Relaxed crystal structures

Fe7O4(PO4)4 (P-1), relaxed in r2SCAN+U:
{"group": "P-1", "cell": {"a": 7.241, "b": 7.344, "c": 7.512, "alpha": 90.36, "beta": 91.29, "gamma": 117.91}, "sites": [["Fe", "1a", 0, 0, 0], ["Fe", "1c", 0, 0.5, 0], ["Fe", "1f", 0.5, 0, 0.5], ["Fe", "2i", 0.2407, 0.753, 0.7588], ["Fe", "2i", 0.2815, 0.2687, 0.2757], ["P", "2i", 0.0051, 0.2486, 0.627], ["P", "2i", 0.4883, 0.2522, 0.8752], ["O", "2i", -0.0056, 0.7552, 0.8663], ["O", "2i", 0.0695, 0.4416, 0.7472], ["O", "2i", 0.0606, 0.9361, 0.2489], ["O", "2i", 0.1822, 0.2797, 0.5086], ["O", "2i", 0.1893, 0.79, 0.4895], ["O", "2i", 0.3073, 0.1909, 0.0046], ["O", "2i", 0.3183, 0.7246, 0.015], ["O", "2i", 0.4132, 0.0732, 0.7385], ["O", "2i", 0.4592, 0.5513, 0.221], ["O", "2i", 0.4956, 0.2089, 0.3473]]}
